Relaxed structures from a DFT study of an adlayer of MeCp on Ir(111)

They can include metastable forms and reference structures, such as a clean host or a free molecule. Learned potentials proposed many of the starting structures, and made any amorphous part.

A slab (C12H14Ir150), relaxed in rev-vdW-DF2 with the first 100 atoms held:
176
Lattice="13.643 0 0 -6.8215 11.8152 0 0 0 30" pbc="T T F"
Ir 1.364 0.788 6
Ir 4.093 0.788 6
Ir 6.821 0.788 6
Ir 9.55 0.788 6
Ir 12.279 0.788 6
Ir 0 3.151 6
Ir 2.729 3.151 6
Ir 5.457 3.151 6
Ir 8.186 3.151 6
Ir 10.914 3.151 6
Ir -1.364 5.514 6
Ir 1.364 5.514 6
Ir 4.093 5.514 6
Ir 6.822 5.514 6
Ir 9.55 5.514 6
Ir -2.729 7.877 6
Ir 0 7.877 6
Ir 2.729 7.877 6
Ir 5.457 7.877 6
Ir 8.186 7.877 6
Ir -4.093 10.24 6
Ir -1.364 10.24 6
Ir 1.364 10.24 6
Ir 4.093 10.24 6
Ir 6.822 10.24 6
Ir 0 0 8.228
Ir 2.729 0 8.228
Ir 5.457 0 8.228
Ir 8.186 0 8.228
Ir 10.914 0 8.228
Ir -1.364 2.363 8.228
Ir 1.364 2.363 8.228
Ir 4.093 2.363 8.228
Ir 6.822 2.363 8.228
Ir 9.55 2.363 8.228
Ir -2.729 4.726 8.228
Ir 0 4.726 8.228
Ir 2.729 4.726 8.228
Ir 5.457 4.726 8.228
Ir 8.186 4.726 8.228
Ir -4.093 7.089 8.228
Ir -1.364 7.089 8.228
Ir 1.364 7.089 8.228
Ir 4.093 7.089 8.228
Ir 6.821 7.089 8.228
Ir -5.457 9.452 8.228
Ir -2.729 9.452 8.228
Ir 0 9.452 8.228
Ir 2.729 9.452 8.228
Ir 5.457 9.452 8.228
Ir 0 1.575 10.456
Ir 2.729 1.575 10.456
Ir 5.457 1.575 10.456
Ir 8.186 1.575 10.456
Ir 10.914 1.575 10.456
Ir -1.364 3.938 10.456
Ir 1.364 3.938 10.456
Ir 4.093 3.938 10.456
Ir 6.822 3.938 10.456
Ir 9.55 3.938 10.456
Ir -2.729 6.301 10.456
Ir 0 6.301 10.456
Ir 2.729 6.301 10.456
Ir 5.457 6.301 10.456
Ir 8.186 6.301 10.456
Ir -4.093 8.665 10.456
Ir -1.364 8.665 10.456
Ir 1.364 8.665 10.456
Ir 4.093 8.665 10.456
Ir 6.821 8.665 10.456
Ir -5.457 11.027 10.456
Ir -2.729 11.027 10.456
Ir 0 11.027 10.456
Ir 2.729 11.027 10.456
Ir 5.457 11.027 10.456
Ir 1.364 0.788 12.684
Ir 4.093 0.788 12.684
Ir 6.821 0.788 12.684
Ir 9.55 0.788 12.684
Ir 12.279 0.788 12.684
Ir 0 3.151 12.684
Ir 2.729 3.151 12.684
Ir 5.457 3.151 12.684
Ir 8.186 3.151 12.684
Ir 10.914 3.151 12.684
Ir -1.364 5.514 12.684
Ir 1.364 5.514 12.684
Ir 4.093 5.514 12.684
Ir 6.822 5.514 12.684
Ir 9.55 5.514 12.684
Ir -2.729 7.877 12.684
Ir 0 7.877 12.684
Ir 2.729 7.877 12.684
Ir 5.457 7.877 12.684
Ir 8.186 7.877 12.684
Ir -4.093 10.24 12.684
Ir -1.364 10.24 12.684
Ir 1.364 10.24 12.684
Ir 4.093 10.24 12.684
Ir 6.822 10.24 12.684
Ir -1.363 2.364 14.89
Ir 1.368 2.361 14.898
Ir 4.093 2.362 14.899
Ir 6.819 2.362 14.895
Ir 9.549 2.362 14.893
Ir -2.729 4.734 14.899
Ir 0.004 4.731 14.892
Ir 2.728 4.743 14.919
Ir 5.453 4.739 14.908
Ir 8.184 4.731 14.894
Ir -4.095 7.109 14.918
Ir -1.364 7.102 14.911
Ir 1.38 7.085 14.913
Ir 4.091 7.091 14.917
Ir 6.816 7.091 14.907
Ir -5.446 9.444 14.915
Ir -0.007 9.447 14.912
Ir 2.742 9.441 14.912
Ir 5.444 9.445 14.919
Ir -2.732 9.453 14.917
Ir -6.816 11.809 14.901
Ir -4.079 11.804 14.908
Ir -1.38 11.807 14.913
Ir 1.36 11.809 14.9
Ir 4.093 11.808 14.889
Ir -0.008 1.581 17.083
Ir 2.722 1.594 17.073
Ir 5.464 1.599 17.081
Ir 8.192 1.582 17.084
Ir 10.914 1.58 17.078
Ir -1.368 3.933 17.079
Ir 1.34 3.92 17.083
Ir 4.093 3.9 17.062
Ir 6.833 3.928 17.079
Ir 9.549 3.929 17.078
Ir -2.727 6.258 17.067
Ir -0.015 6.279 17.07
Ir 8.182 6.277 17.076
Ir 1.344 8.683 17.051
Ir 6.831 8.675 17.057
Ir -5.491 11.056 17.053
Ir 0.034 11.052 17.062
Ir 2.729 11.059 17.073
Ir 5.454 11.06 17.08
Ir 5.485 6.286 17.152
Ir -1.338 8.648 17.161
Ir 2.71 6.276 17.266
Ir -4.113 8.643 17.266
Ir 4.098 8.695 17.272
Ir -2.72 11.057 17.261
C 5.008 6.574 19.213
C -1.844 8.941 19.216
C 3.621 5.997 19.258
C 2.643 7.049 19.311
C 4.781 8.06 19.261
C 3.373 8.348 19.311
C -3.239 8.381 19.26
C -4.201 9.449 19.306
C -2.05 10.43 19.259
C -3.454 10.737 19.305
H 3.451 4.995 19.659
H -3.421 7.385 19.672
H 5.543 8.725 19.676
H -5.194 9.366 19.75
H -1.277 11.085 19.666
H -3.873 11.644 19.741
H 1.657 6.942 19.762
H 2.947 9.249 19.757
H 7.006 6.464 20.049
H 6.13 4.92 20.057
H -0.751 7.282 20.08
H 0.134 8.834 20.088
C 6.015 6.006 20.194
C -0.857 8.37 20.215
H 5.687 6.197 21.233
H -1.201 8.562 21.248

A slab (C12H14Ir150), relaxed in rev-vdW-DF2 with the first 100 atoms held:
176
Lattice="13.643 0 0 -6.8215 11.8152 0 0 0 30" pbc="T T F"
Ir 1.364 0.788 6
Ir 4.093 0.788 6
Ir 6.821 0.788 6
Ir 9.55 0.788 6
Ir 12.279 0.788 6
Ir 0 3.151 6
Ir 2.729 3.151 6
Ir 5.457 3.151 6
Ir 8.186 3.151 6
Ir 10.914 3.151 6
Ir -1.364 5.514 6
Ir 1.364 5.514 6
Ir 4.093 5.514 6
Ir 6.822 5.514 6
Ir 9.55 5.514 6
Ir -2.729 7.877 6
Ir 0 7.877 6
Ir 2.729 7.877 6
Ir 5.457 7.877 6
Ir 8.186 7.877 6
Ir -4.093 10.24 6
Ir -1.364 10.24 6
Ir 1.364 10.24 6
Ir 4.093 10.24 6
Ir 6.822 10.24 6
Ir 0 0 8.228
Ir 2.729 0 8.228
Ir 5.457 0 8.228
Ir 8.186 0 8.228
Ir 10.914 0 8.228
Ir -1.364 2.363 8.228
Ir 1.364 2.363 8.228
Ir 4.093 2.363 8.228
Ir 6.822 2.363 8.228
Ir 9.55 2.363 8.228
Ir -2.729 4.726 8.228
Ir 0 4.726 8.228
Ir 2.729 4.726 8.228
Ir 5.457 4.726 8.228
Ir 8.186 4.726 8.228
Ir -4.093 7.089 8.228
Ir -1.364 7.089 8.228
Ir 1.364 7.089 8.228
Ir 4.093 7.089 8.228
Ir 6.821 7.089 8.228
Ir -5.457 9.452 8.228
Ir -2.729 9.452 8.228
Ir 0 9.452 8.228
Ir 2.729 9.452 8.228
Ir 5.457 9.452 8.228
Ir 0 1.575 10.456
Ir 2.729 1.575 10.456
Ir 5.457 1.575 10.456
Ir 8.186 1.575 10.456
Ir 10.914 1.575 10.456
Ir -1.364 3.938 10.456
Ir 1.364 3.938 10.456
Ir 4.093 3.938 10.456
Ir 6.822 3.938 10.456
Ir 9.55 3.938 10.456
Ir -2.729 6.301 10.456
Ir 0 6.301 10.456
Ir 2.729 6.301 10.456
Ir 5.457 6.301 10.456
Ir 8.186 6.301 10.456
Ir -4.093 8.665 10.456
Ir -1.364 8.665 10.456
Ir 1.364 8.665 10.456
Ir 4.093 8.665 10.456
Ir 6.821 8.665 10.456
Ir -5.457 11.027 10.456
Ir -2.729 11.027 10.456
Ir 0 11.027 10.456
Ir 2.729 11.027 10.456
Ir 5.457 11.027 10.456
Ir 1.364 0.788 12.684
Ir 4.093 0.788 12.684
Ir 6.821 0.788 12.684
Ir 9.55 0.788 12.684
Ir 12.279 0.788 12.684
Ir 0 3.151 12.684
Ir 2.729 3.151 12.684
Ir 5.457 3.151 12.684
Ir 8.186 3.151 12.684
Ir 10.914 3.151 12.684
Ir -1.364 5.514 12.684
Ir 1.364 5.514 12.684
Ir 4.093 5.514 12.684
Ir 6.822 5.514 12.684
Ir 9.55 5.514 12.684
Ir -2.729 7.877 12.684
Ir 0 7.877 12.684
Ir 2.729 7.877 12.684
Ir 5.457 7.877 12.684
Ir 8.186 7.877 12.684
Ir -4.093 10.24 12.684
Ir -1.364 10.24 12.684
Ir 1.364 10.24 12.684
Ir 4.093 10.24 12.684
Ir 6.822 10.24 12.684
Ir 2.721 -0.001 14.9
Ir 5.461 -0.001 14.888
Ir -1.355 2.363 14.906
Ir 1.366 2.381 14.921
Ir 4.09 2.367 14.888
Ir 6.825 2.364 14.894
Ir 9.559 2.362 14.895
Ir -2.715 4.724 14.905
Ir 0.004 4.727 14.918
Ir 2.709 4.719 14.914
Ir 5.454 4.733 14.899
Ir 8.188 4.727 14.896
Ir -4.091 7.088 14.896
Ir -1.344 7.082 14.922
Ir 1.357 7.077 14.91
Ir 4.094 7.095 14.909
Ir 6.826 7.109 14.913
Ir 0.006 9.445 14.893
Ir 2.74 9.447 14.908
Ir 8.166 9.444 14.911
Ir -2.73 9.45 14.897
Ir 5.461 9.456 14.916
Ir 1.373 11.812 14.898
Ir 4.114 11.809 14.922
Ir 6.809 11.808 14.916
Ir 0.006 1.562 17.064
Ir 2.755 1.566 17.078
Ir 5.463 1.572 17.077
Ir 8.179 1.582 17.078
Ir 10.896 1.588 17.079
Ir -1.392 3.925 17.139
Ir 4.118 3.921 17.068
Ir 6.822 3.931 17.083
Ir 9.534 3.934 17.081
Ir -2.761 6.32 17.058
Ir 2.752 6.31 17.054
Ir 5.462 6.259 17.061
Ir 8.2 6.289 17.078
Ir -4.074 8.659 17.068
Ir -1.368 8.694 17.08
Ir 1.351 8.689 17.074
Ir 4.067 8.652 17.139
Ir -5.418 11.045 17.055
Ir -2.723 11.033 17.081
Ir -0.004 11.033 17.08
Ir 2.69 11.05 17.063
Ir 1.389 3.92 17.301
Ir -0.005 6.33 17.273
Ir 6.845 8.643 17.294
Ir 5.452 11.049 17.274
C -0.916 4.219 19.188
C 4.54 8.94 19.188
C 0.458 3.642 19.285
C -0.713 5.699 19.267
C 0.693 5.987 19.324
C 5.911 8.354 19.28
C 4.752 10.419 19.27
C 6.16 10.697 19.326
C 1.442 4.69 19.373
C 6.902 9.396 19.371
H 0.629 2.643 19.693
H -1.485 6.363 19.659
H 6.075 7.35 19.68
H 3.983 11.086 19.665
H -1.702 3.778 19.813
H 1.111 6.89 19.771
H 3.757 8.504 19.82
H 6.589 11.595 19.774
H 3.455 5.329 19.864
H -4.725 10.02 19.871
H 3.168 3.585 20.066
H 8.615 8.275 20.062
C 2.712 4.579 20.174
C 8.169 9.274 20.173
H 2.479 4.745 21.242
H 7.934 9.435 21.241

A slab (C12H14Ir150), relaxed in rev-vdW-DF2 with the first 100 atoms held:
176
Lattice="13.643 0 0 -6.8215 11.8152 0 0 0 30" pbc="T T F"
Ir 1.364 0.788 6
Ir 4.093 0.788 6
Ir 6.821 0.788 6
Ir 9.55 0.788 6
Ir 12.279 0.788 6
Ir 0 3.151 6
Ir 2.729 3.151 6
Ir 5.457 3.151 6
Ir 8.186 3.151 6
Ir 10.914 3.151 6
Ir -1.364 5.514 6
Ir 1.364 5.514 6
Ir 4.093 5.514 6
Ir 6.822 5.514 6
Ir 9.55 5.514 6
Ir -2.729 7.877 6
Ir 0 7.877 6
Ir 2.729 7.877 6
Ir 5.457 7.877 6
Ir 8.186 7.877 6
Ir -4.093 10.24 6
Ir -1.364 10.24 6
Ir 1.364 10.24 6
Ir 4.093 10.24 6
Ir 6.822 10.24 6
Ir 0 0 8.228
Ir 2.729 0 8.228
Ir 5.457 0 8.228
Ir 8.186 0 8.228
Ir 10.914 0 8.228
Ir -1.364 2.363 8.228
Ir 1.364 2.363 8.228
Ir 4.093 2.363 8.228
Ir 6.822 2.363 8.228
Ir 9.55 2.363 8.228
Ir -2.729 4.726 8.228
Ir 0 4.726 8.228
Ir 2.729 4.726 8.228
Ir 5.457 4.726 8.228
Ir 8.186 4.726 8.228
Ir -4.093 7.089 8.228
Ir -1.364 7.089 8.228
Ir 1.364 7.089 8.228
Ir 4.093 7.089 8.228
Ir 6.821 7.089 8.228
Ir -5.457 9.452 8.228
Ir -2.729 9.452 8.228
Ir 0 9.452 8.228
Ir 2.729 9.452 8.228
Ir 5.457 9.452 8.228
Ir 0 1.575 10.456
Ir 2.729 1.575 10.456
Ir 5.457 1.575 10.456
Ir 8.186 1.575 10.456
Ir 10.914 1.575 10.456
Ir -1.364 3.938 10.456
Ir 1.364 3.938 10.456
Ir 4.093 3.938 10.456
Ir 6.822 3.938 10.456
Ir 9.55 3.938 10.456
Ir -2.729 6.301 10.456
Ir 0 6.301 10.456
Ir 2.729 6.301 10.456
Ir 5.457 6.301 10.456
Ir 8.186 6.301 10.456
Ir -4.093 8.665 10.456
Ir -1.364 8.665 10.456
Ir 1.364 8.665 10.456
Ir 4.093 8.665 10.456
Ir 6.821 8.665 10.456
Ir -5.457 11.027 10.456
Ir -2.729 11.027 10.456
Ir 0 11.027 10.456
Ir 2.729 11.027 10.456
Ir 5.457 11.027 10.456
Ir 1.364 0.788 12.684
Ir 4.093 0.788 12.684
Ir 6.821 0.788 12.684
Ir 9.55 0.788 12.684
Ir 12.279 0.788 12.684
Ir 0 3.151 12.684
Ir 2.729 3.151 12.684
Ir 5.457 3.151 12.684
Ir 8.186 3.151 12.684
Ir 10.914 3.151 12.684
Ir -1.364 5.514 12.684
Ir 1.364 5.514 12.684
Ir 4.093 5.514 12.684
Ir 6.822 5.514 12.684
Ir 9.55 5.514 12.684
Ir -2.729 7.877 12.684
Ir 0 7.877 12.684
Ir 2.729 7.877 12.684
Ir 5.457 7.877 12.684
Ir 8.186 7.877 12.684
Ir -4.093 10.24 12.684
Ir -1.364 10.24 12.684
Ir 1.364 10.24 12.684
Ir 4.093 10.24 12.684
Ir 6.822 10.24 12.684
Ir -1.36 2.363 14.898
Ir 1.365 2.36 14.897
Ir 4.09 2.364 14.896
Ir 6.821 2.363 14.892
Ir 9.552 2.364 14.891
Ir -2.725 4.731 14.892
Ir 0.007 4.737 14.908
Ir 5.455 4.732 14.892
Ir 8.186 4.734 14.899
Ir 2.732 4.752 14.923
Ir -4.093 7.102 14.91
Ir -1.356 7.091 14.907
Ir 1.368 7.091 14.922
Ir 4.083 7.087 14.909
Ir 6.818 7.108 14.922
Ir -2.736 9.447 14.91
Ir 0.016 9.446 14.917
Ir 2.721 9.441 14.91
Ir 5.467 9.443 14.918
Ir 8.183 9.453 14.917
Ir -6.805 11.804 14.907
Ir -4.106 11.805 14.912
Ir -1.369 11.81 14.899
Ir 1.365 11.808 14.888
Ir 4.098 11.809 14.9
Ir -0.007 1.595 17.073
Ir 2.737 1.594 17.079
Ir 5.464 1.583 17.085
Ir 8.188 1.58 17.078
Ir 10.91 1.581 17.081
Ir -1.379 3.927 17.085
Ir 1.36 3.9 17.057
Ir 4.114 3.924 17.079
Ir 6.825 3.927 17.079
Ir 9.55 3.934 17.078
Ir -2.732 6.284 17.074
Ir 5.459 6.269 17.075
Ir 8.187 6.256 17.067
Ir -1.383 8.681 17.055
Ir 4.103 8.674 17.05
Ir -2.696 11.054 17.063
Ir 0 11.059 17.076
Ir 2.726 11.063 17.073
Ir 5.421 11.054 17.053
Ir -0.024 6.281 17.159
Ir -4.065 8.649 17.158
Ir 2.739 6.268 17.301
Ir 6.805 8.641 17.266
Ir 1.354 8.698 17.259
Ir -5.449 11.057 17.262
C 0.497 6.608 19.202
C -4.559 8.935 19.214
C 1.883 6.035 19.331
C 2.83 7.123 19.323
C 0.676 8.091 19.263
C 2.079 8.407 19.303
C 7.69 8.373 19.258
C 6.725 9.439 19.307
C -4.768 10.423 19.259
C -6.172 10.729 19.307
H 1.447 3.945 19.714
H 7.51 7.376 19.667
H -0.1 8.748 19.658
H 2.487 9.323 19.732
H -3.994 11.079 19.663
H -6.591 11.634 19.746
H -0.278 6.167 19.844
H 3.822 7.047 19.773
H 5.734 9.356 19.754
H 3.142 4.408 20.011
C 2.102 4.755 20.083
H -3.444 7.277 20.055
H -2.577 8.831 20.074
C -3.563 8.361 20.202
H 1.854 4.924 21.148
H -3.904 8.54 21.239

A slab (C12H14Ir150), relaxed in rev-vdW-DF2 with the first 100 atoms held:
176
Lattice="13.643 0 0 -6.8215 11.8152 0 0 0 30" pbc="T T F"
Ir 1.364 0.788 6
Ir 4.093 0.788 6
Ir 6.821 0.788 6
Ir 9.55 0.788 6
Ir 12.279 0.788 6
Ir 0 3.151 6
Ir 2.729 3.151 6
Ir 5.457 3.151 6
Ir 8.186 3.151 6
Ir 10.914 3.151 6
Ir -1.364 5.514 6
Ir 1.364 5.514 6
Ir 4.093 5.514 6
Ir 6.822 5.514 6
Ir 9.55 5.514 6
Ir -2.729 7.877 6
Ir 0 7.877 6
Ir 2.729 7.877 6
Ir 5.457 7.877 6
Ir 8.186 7.877 6
Ir -4.093 10.24 6
Ir -1.364 10.24 6
Ir 1.364 10.24 6
Ir 4.093 10.24 6
Ir 6.822 10.24 6
Ir 0 0 8.228
Ir 2.729 0 8.228
Ir 5.457 0 8.228
Ir 8.186 0 8.228
Ir 10.914 0 8.228
Ir -1.364 2.363 8.228
Ir 1.364 2.363 8.228
Ir 4.093 2.363 8.228
Ir 6.822 2.363 8.228
Ir 9.55 2.363 8.228
Ir -2.729 4.726 8.228
Ir 0 4.726 8.228
Ir 2.729 4.726 8.228
Ir 5.457 4.726 8.228
Ir 8.186 4.726 8.228
Ir -4.093 7.089 8.228
Ir -1.364 7.089 8.228
Ir 1.364 7.089 8.228
Ir 4.093 7.089 8.228
Ir 6.821 7.089 8.228
Ir -5.457 9.452 8.228
Ir -2.729 9.452 8.228
Ir 0 9.452 8.228
Ir 2.729 9.452 8.228
Ir 5.457 9.452 8.228
Ir 0 1.575 10.456
Ir 2.729 1.575 10.456
Ir 5.457 1.575 10.456
Ir 8.186 1.575 10.456
Ir 10.914 1.575 10.456
Ir -1.364 3.938 10.456
Ir 1.364 3.938 10.456
Ir 4.093 3.938 10.456
Ir 6.822 3.938 10.456
Ir 9.55 3.938 10.456
Ir -2.729 6.301 10.456
Ir 0 6.301 10.456
Ir 2.729 6.301 10.456
Ir 5.457 6.301 10.456
Ir 8.186 6.301 10.456
Ir -4.093 8.665 10.456
Ir -1.364 8.665 10.456
Ir 1.364 8.665 10.456
Ir 4.093 8.665 10.456
Ir 6.821 8.665 10.456
Ir -5.457 11.027 10.456
Ir -2.729 11.027 10.456
Ir 0 11.027 10.456
Ir 2.729 11.027 10.456
Ir 5.457 11.027 10.456
Ir 1.364 0.788 12.684
Ir 4.093 0.788 12.684
Ir 6.821 0.788 12.684
Ir 9.55 0.788 12.684
Ir 12.279 0.788 12.684
Ir 0 3.151 12.684
Ir 2.729 3.151 12.684
Ir 5.457 3.151 12.684
Ir 8.186 3.151 12.684
Ir 10.914 3.151 12.684
Ir -1.364 5.514 12.684
Ir 1.364 5.514 12.684
Ir 4.093 5.514 12.684
Ir 6.822 5.514 12.684
Ir 9.55 5.514 12.684
Ir -2.729 7.877 12.684
Ir 0 7.877 12.684
Ir 2.729 7.877 12.684
Ir 5.457 7.877 12.684
Ir 8.186 7.877 12.684
Ir -4.093 10.24 12.684
Ir -1.364 10.24 12.684
Ir 1.364 10.24 12.684
Ir 4.093 10.24 12.684
Ir 6.822 10.24 12.684
Ir 0.006 0.002 14.92
Ir 10.929 -0.001 14.904
Ir -1.347 2.361 14.922
Ir 1.35 2.352 14.915
Ir 4.087 2.359 14.9
Ir 6.825 2.362 14.891
Ir 9.559 2.362 14.897
Ir -2.72 4.733 14.906
Ir 0.003 4.738 14.919
Ir 2.723 4.725 14.893
Ir 5.46 4.729 14.892
Ir 8.195 4.728 14.891
Ir -4.082 7.088 14.907
Ir -1.361 7.09 14.918
Ir 1.343 7.081 14.916
Ir 4.092 7.092 14.894
Ir 6.825 7.096 14.898
Ir -2.716 9.448 14.92
Ir -0.014 9.438 14.912
Ir -5.45 9.468 14.919
Ir 2.729 9.451 14.9
Ir 5.466 9.464 14.902
Ir -4.11 11.806 14.916
Ir -1.366 11.808 14.894
Ir 1.368 11.812 14.896
Ir 2.771 1.602 17.06
Ir 5.465 1.583 17.078
Ir 8.183 1.579 17.083
Ir 10.876 1.593 17.063
Ir -1.367 3.923 17.062
Ir 4.105 3.941 17.078
Ir 6.821 3.938 17.076
Ir 9.529 3.931 17.079
Ir 1.391 3.954 17.076
Ir -2.759 6.284 17.147
Ir 2.754 6.291 17.07
Ir 5.456 6.298 17.084
Ir 8.172 6.286 17.076
Ir 6.819 8.62 17.064
Ir -4.11 8.667 17.057
Ir 1.4 8.689 17.052
Ir 4.087 8.653 17.077
Ir -2.704 11.047 17.072
Ir 2.72 11.029 17.076
Ir 0.004 11.058 17.079
Ir 5.428 11.01 17.15
Ir -0.009 1.597 17.267
Ir 0.028 6.286 17.302
Ir -1.361 8.691 17.275
Ir -5.443 11.007 17.271
C -2.276 6.584 19.192
C 5.906 11.284 19.216
C 12.937 0.956 19.262
C 0.697 1.262 19.312
C -0.903 6.003 19.287
C -2.067 8.062 19.272
C -0.66 8.348 19.325
C 7.299 10.723 19.264
C -5.378 11.787 19.313
C 0.085 7.048 19.374
H 12.159 1.61 19.664
H -0.738 5.003 19.694
H -2.836 8.727 19.669
H 7.477 9.723 19.667
H 1.119 2.163 19.757
H -3.061 6.144 19.819
H -0.235 9.25 19.768
H -4.386 11.703 19.758
H 2.097 7.689 19.87
H 3.908 11.154 20.048
H 1.81 5.943 20.067
H 4.802 9.617 20.051
C 1.354 6.937 20.176
C 4.902 10.703 20.193
H 1.119 7.101 21.244
H 5.226 10.893 21.234

A slab (C24H28Ir150), relaxed in rev-vdW-DF2 with the first 100 atoms held:
202
Lattice="13.643 0 0 -6.8215 11.8152 0 0 0 30" pbc="T T F"
Ir 1.364 0.788 6
Ir 4.093 0.788 6
Ir 6.821 0.788 6
Ir 9.55 0.788 6
Ir 12.279 0.788 6
Ir 0 3.151 6
Ir 2.729 3.151 6
Ir 5.457 3.151 6
Ir 8.186 3.151 6
Ir 10.914 3.151 6
Ir -1.364 5.514 6
Ir 1.364 5.514 6
Ir 4.093 5.514 6
Ir 6.822 5.514 6
Ir 9.55 5.514 6
Ir -2.729 7.877 6
Ir 0 7.877 6
Ir 2.729 7.877 6
Ir 5.457 7.877 6
Ir 8.186 7.877 6
Ir -4.093 10.24 6
Ir -1.364 10.24 6
Ir 1.364 10.24 6
Ir 4.093 10.24 6
Ir 6.822 10.24 6
Ir 0 0 8.228
Ir 2.729 0 8.228
Ir 5.457 0 8.228
Ir 8.186 0 8.228
Ir 10.914 0 8.228
Ir -1.364 2.363 8.228
Ir 1.364 2.363 8.228
Ir 4.093 2.363 8.228
Ir 6.822 2.363 8.228
Ir 9.55 2.363 8.228
Ir -2.729 4.726 8.228
Ir 0 4.726 8.228
Ir 2.729 4.726 8.228
Ir 5.457 4.726 8.228
Ir 8.186 4.726 8.228
Ir -4.093 7.089 8.228
Ir -1.364 7.089 8.228
Ir 1.364 7.089 8.228
Ir 4.093 7.089 8.228
Ir 6.821 7.089 8.228
Ir -5.457 9.452 8.228
Ir -2.729 9.452 8.228
Ir 0 9.452 8.228
Ir 2.729 9.452 8.228
Ir 5.457 9.452 8.228
Ir 0 1.575 10.456
Ir 2.729 1.575 10.456
Ir 5.457 1.575 10.456
Ir 8.186 1.575 10.456
Ir 10.914 1.575 10.456
Ir -1.364 3.938 10.456
Ir 1.364 3.938 10.456
Ir 4.093 3.938 10.456
Ir 6.822 3.938 10.456
Ir 9.55 3.938 10.456
Ir -2.729 6.301 10.456
Ir 0 6.301 10.456
Ir 2.729 6.301 10.456
Ir 5.457 6.301 10.456
Ir 8.186 6.301 10.456
Ir -4.093 8.665 10.456
Ir -1.364 8.665 10.456
Ir 1.364 8.665 10.456
Ir 4.093 8.665 10.456
Ir 6.821 8.665 10.456
Ir -5.457 11.027 10.456
Ir -2.729 11.027 10.456
Ir 0 11.027 10.456
Ir 2.729 11.027 10.456
Ir 5.457 11.027 10.456
Ir 1.364 0.788 12.684
Ir 4.093 0.788 12.684
Ir 6.821 0.788 12.684
Ir 9.55 0.788 12.684
Ir 12.279 0.788 12.684
Ir 0 3.151 12.684
Ir 2.729 3.151 12.684
Ir 5.457 3.151 12.684
Ir 8.186 3.151 12.684
Ir 10.914 3.151 12.684
Ir -1.364 5.514 12.684
Ir 1.364 5.514 12.684
Ir 4.093 5.514 12.684
Ir 6.822 5.514 12.684
Ir 9.55 5.514 12.684
Ir -2.729 7.877 12.684
Ir 0 7.877 12.684
Ir 2.729 7.877 12.684
Ir 5.457 7.877 12.684
Ir 8.186 7.877 12.684
Ir -4.093 10.24 12.684
Ir -1.364 10.24 12.684
Ir 1.364 10.24 12.684
Ir 4.093 10.24 12.684
Ir 6.822 10.24 12.684
Ir 2.725 0 14.907
Ir 8.196 0.005 14.909
Ir 10.906 0.009 14.907
Ir 1.38 2.351 14.904
Ir 4.081 2.357 14.907
Ir 6.835 2.353 14.923
Ir 9.549 2.351 14.909
Ir 12.264 2.353 14.921
Ir -2.729 4.735 14.89
Ir 0.001 4.742 14.901
Ir 2.732 4.726 14.874
Ir 5.461 4.743 14.899
Ir 8.187 4.749 14.901
Ir -1.363 7.093 14.907
Ir 1.344 7.084 14.906
Ir 4.105 7.08 14.908
Ir 6.823 7.087 14.907
Ir 9.546 7.083 14.923
Ir -0.021 9.442 14.907
Ir -5.46 9.458 14.923
Ir -2.721 9.456 14.928
Ir 2.727 9.456 14.899
Ir 5.47 9.451 14.893
Ir -6.8 11.804 14.904
Ir -1.37 11.809 14.892
Ir -0.012 1.591 17.039
Ir 5.467 1.596 17.05
Ir -1.341 3.922 17.041
Ir 6.81 3.926 17.035
Ir 9.555 3.968 17.045
Ir -4.092 8.667 17.026
Ir 1.389 8.683 17.04
Ir 4.064 8.678 17.041
Ir 5.463 11.011 17.05
Ir 1.382 3.956 17.055
Ir 4.07 3.954 17.061
Ir -2.731 6.285 17.124
Ir 2.728 6.284 17.057
Ir 6.795 8.68 17.131
Ir -2.71 11.047 17.133
Ir -0.02 11.027 17.057
Ir 2.735 11.001 17.146
Ir 2.729 1.628 17.311
Ir 8.144 1.591 17.275
Ir 10.946 1.606 17.273
Ir 0.037 6.277 17.305
Ir 5.407 6.288 17.309
Ir 8.184 6.29 17.283
Ir -1.351 8.678 17.29
Ir -5.476 11.038 17.291
C 10.747 0.719 19.249
C -2.263 6.555 19.177
C 6.785 8.123 19.182
C -3.191 11.326 19.184
C 2.761 11.585 19.205
C 1.288 0.019 19.322
C 8.381 0.669 19.255
C 3.438 0.99 19.283
C 8.788 2.047 19.303
C 10.279 2.079 19.299
C 7.534 5.846 19.318
C -0.896 5.963 19.274
C 5.607 7.207 19.283
C 7.974 7.215 19.259
C -2.038 8.034 19.264
C -0.626 8.304 19.325
C -4.576 10.76 19.265
C 2.036 1.317 19.369
C 6.037 5.834 19.369
C 0.106 6.996 19.368
H 7.434 0.307 19.663
H 11.7 0.396 19.675
H 4.22 1.635 19.693
H -0.739 4.958 19.674
H 8.921 7.55 19.68
H 4.657 7.551 19.698
H -2.785 8.7 19.697
H -4.766 9.776 19.694
H 8.199 2.836 19.772
H 10.834 2.902 19.753
H 5.59 3.768 19.843
H 8.113 5.047 19.789
H -3.036 6.115 19.823
H 2.17 7.497 19.806
H 6.777 9.01 19.831
H -0.202 9.197 19.79
H -2.42 10.885 19.831
H -6.515 11.745 19.793
H 0.474 2.734 19.855
H 2.128 3.36 20.06
H 4.225 4.888 20.063
H 1.733 5.802 20.118
H 1.936 9.789 20.094
H 3.711 9.845 20.069
C 1.495 2.468 20.173
C 5.315 4.784 20.169
C 1.369 6.838 20.172
C 2.803 10.452 20.212
H 1.466 2.189 21.243
H 5.576 4.892 21.239
H 1.169 7.086 21.231
H 2.805 10.848 21.246
